Relaxed structures: Fm-3m PbSe(110) on I-42d CuGaS2(110)

3 cells of PbSe(110) on 2 of CuGaS2(110), with [1-1-2] along [1-10]; the film is strained by −0.3% and −1.7% in the plane and +1.1% along its normal. The learned potential PET-MAD placed the film on the substrate, for up to three pairs of terminations. DFT then relaxed up to 6 Å on each side of the interface, with the rest of the substrate held and the rest of the film rigid, and the same atoms of each slab alone.

The interface (24 Cu, 24 Ga, 33 Pb, 48 S and 33 Se atoms), relaxed in r2SCAN+rVV10:
162
Lattice="4.3727 6.0972 0 -8.5019 6.0972 0 0 0 60.48" pbc="T T F"
S -3.189 2.337 7.553
S -5.254 8.434 7.553
S -7.486 5.406 7.877
S -1.048 5.406 7.877
Cu -1.369 3.237 8.406
Ga -5.573 6.471 8.398
Ga 0.864 6.471 8.398
Cu -3.434 9.334 8.406
Cu -6.149 8.968 9.574
Cu 0.289 8.968 9.574
Ga -2.126 6.092 9.75
Ga 4.312 6.092 9.75
S 0.088 2.283 9.785
S -4.242 5.25 9.752
S 2.195 5.25 9.752
S -1.976 8.38 9.785
S -3.174 2.287 11.619
Ga -1.013 3.061 11.629
S -7.455 5.346 11.636
S -1.018 5.346 11.636
Cu -5.294 6.093 11.614
Cu 1.143 6.093 11.614
S -5.239 8.384 11.619
Ga -3.078 9.158 11.629
Cu 0 0 13.505
S 0.029 2.285 13.506
Ga -4.251 3.049 13.505
Ga 2.186 3.049 13.505
S -4.22 5.337 13.503
S 2.218 5.337 13.503
Cu -2.065 6.097 13.505
S -2.035 8.382 13.506
S -3.187 2.288 15.382
Cu -1.032 3.049 15.381
S -1.003 5.334 15.379
Ga -5.283 6.097 15.381
Ga 1.154 6.097 15.381
S -5.252 8.385 15.382
Cu -3.097 9.146 15.381
S -3.067 11.431 15.379
Ga 0 0 17.256
S 0.031 2.288 17.255
Cu -4.251 3.049 17.256
Cu 2.186 3.049 17.256
S -4.221 5.334 17.258
S 2.216 5.334 17.258
Ga -2.065 6.097 17.256
S -2.033 8.385 17.255
Ga -1.032 3.049 19.132
S -7.438 5.337 19.134
S -1.001 5.337 19.134
Cu -5.283 6.097 19.132
Cu 1.154 6.097 19.132
S -5.254 8.382 19.13
S 1.183 8.382 19.13
Ga -3.097 9.146 19.132
Cu 0 0 21.008
S 0.029 2.285 21.01
Ga -4.251 3.049 21.008
Ga 2.186 3.049 21.008
S -4.22 5.337 21.006
S 2.218 5.337 21.006
Cu -2.065 6.097 21.008
S -2.035 8.382 21.01
S -3.187 2.288 22.885
Cu -1.032 3.049 22.884
S -1.003 5.334 22.882
Ga -5.283 6.097 22.884
Ga 1.154 6.097 22.884
S -5.252 8.385 22.885
Cu -3.097 9.146 22.884
S -3.067 11.431 22.882
Ga 0.004 0.013 24.747
S 0.047 2.295 24.736
Ga -2.063 6.107 24.743
S -2.042 8.387 24.716
S -4.218 5.34 24.775
S 2.224 5.324 24.763
Cu -6.283 9.124 24.821
Cu 0.103 9.152 24.758
S -3.223 2.314 26.643
Ga -1.063 3.022 26.601
S -7.367 5.335 26.601
S -1.002 5.326 26.624
Cu 1.152 6.134 26.624
Ga -3.084 9.136 26.611
Cu -5.175 6.088 26.724
S -5.252 8.373 26.734
Cu -2.525 6.2 28.029
Cu 4.107 6.25 28.065
S -2.013 8.351 28.425
S -0.089 2.325 28.508
S 2.161 5.33 28.497
Ga -4.215 3.024 28.607
Ga 2.061 3.082 28.564
S -4.424 5.303 28.736
Se -2.993 2.482 30.651
Pb -6.653 5.623 30.785
Se -6.295 8.587 30.956
Pb -2.45 5.83 31.058
Pb 1.815 5.702 31.205
Se -2.462 8.698 31.478
Se -4.65 5.633 32.934
Pb -0.245 8.722 33.132
Pb -0.281 2.603 33.246
Se -4.404 11.778 33.163
Se -0.386 5.597 33.312
Pb -4.504 8.738 33.309
Se -2.387 2.581 35.449
Se 1.64 2.579 35.437
Pb 1.851 5.685 35.42
Pb -6.772 5.632 35.451
Pb -2.424 5.648 35.483
Se -2.4 8.682 35.546
Pb -0.353 2.589 37.62
Se -4.604 5.637 37.62
Se -0.313 5.637 37.62
Se 3.979 5.637 37.62
Pb -4.564 8.686 37.62
Pb -0.272 8.686 37.62
Se -2.499 2.589 39.817
Se 1.792 2.589 39.817
Pb -6.75 5.637 39.817
Pb -2.458 5.637 39.817
Pb 1.833 5.637 39.817
Se -2.418 8.686 39.817
Pb -0.353 2.589 42.014
Se -4.604 5.637 42.014
Se -0.313 5.637 42.014
Se 3.979 5.637 42.014
Pb -4.564 8.686 42.014
Pb -0.272 8.686 42.014
Se -2.499 2.589 44.211
Se 1.792 2.589 44.211
Pb -6.75 5.637 44.211
Pb -2.458 5.637 44.211
Pb 1.833 5.637 44.211
Se -2.418 8.686 44.211
Pb -0.353 2.589 46.408
Se -4.604 5.637 46.408
Se -0.313 5.637 46.408
Se 3.979 5.637 46.408
Pb -4.564 8.686 46.408
Pb -0.272 8.686 46.408
Se -2.499 2.595 48.5
Se 1.793 2.595 48.5
Pb -6.749 5.622 48.499
Pb -2.458 5.622 48.499
Pb 1.834 5.622 48.499
Se -2.418 8.693 48.5
Se -4.602 5.626 50.933
Se -0.311 5.626 50.933
Se 3.981 5.626 50.933
Pb -0.355 2.581 50.952
Pb -4.565 8.679 50.952
Pb -0.273 8.679 50.952
Se -2.501 2.577 52.901
Se 1.791 2.577 52.901
Pb -6.747 5.646 52.862
Pb -2.455 5.646 52.862
Pb 1.836 5.646 52.862
Se -2.42 8.674 52.901

The strained slab of Fm-3m PbSe(110) alone (33 Pb and 33 Se atoms), relaxed in r2SCAN+rVV10:
66
Lattice="4.3727 6.0972 0 -8.5019 6.0972 0 0 0 35.84" pbc="T T F"
Se -2.497 2.656 7.041
Se 1.795 2.656 7.04
Se -2.415 8.753 7.04
Pb -6.765 5.481 7.1
Pb -2.473 5.481 7.1
Pb 1.818 5.481 7.1
Pb -0.355 2.576 9.002
Se -4.617 5.656 9.034
Se -0.325 5.656 9.034
Se 3.966 5.656 9.033
Pb -4.565 8.674 9.001
Pb -0.274 8.674 9.002
Se -2.499 2.646 11.422
Se 1.793 2.646 11.422
Pb -6.76 5.6 11.438
Pb -2.468 5.6 11.438
Pb 1.824 5.599 11.438
Se -2.418 8.743 11.423
Pb -0.358 2.603 13.525
Se -4.609 5.652 13.525
Se -0.318 5.652 13.525
Se 3.974 5.652 13.525
Pb -4.569 8.701 13.525
Pb -0.277 8.701 13.525
Se -2.504 2.603 15.723
Se 1.787 2.603 15.723
Pb -6.755 5.652 15.723
Pb -2.464 5.652 15.723
Pb 1.828 5.652 15.723
Se -2.423 8.701 15.723
Pb -0.358 2.603 17.919
Se -4.609 5.652 17.919
Se -0.318 5.652 17.919
Se 3.974 5.652 17.919
Pb -4.569 8.701 17.919
Pb -0.277 8.701 17.919
Se -2.504 2.603 20.117
Se 1.787 2.603 20.117
Pb -6.755 5.652 20.117
Pb -2.464 5.652 20.117
Pb 1.828 5.652 20.117
Se -2.423 8.701 20.117
Pb -0.358 2.603 22.314
Se -4.609 5.652 22.314
Se -0.318 5.652 22.314
Se 3.974 5.652 22.314
Pb -4.569 8.701 22.314
Pb -0.277 8.701 22.314
Se -2.504 2.61 24.406
Se 1.788 2.61 24.406
Pb -6.754 5.637 24.405
Pb -2.463 5.637 24.405
Pb 1.829 5.637 24.405
Se -2.423 8.707 24.406
Se -4.607 5.641 26.839
Se -0.316 5.641 26.839
Se 3.976 5.641 26.839
Pb -0.36 2.596 26.858
Pb -4.57 8.693 26.858
Pb -0.279 8.693 26.858
Se -2.506 2.592 28.807
Se 1.786 2.592 28.807
Pb -6.752 5.661 28.768
Pb -2.46 5.661 28.768
Pb 1.831 5.661 28.768
Se -2.425 8.689 28.807
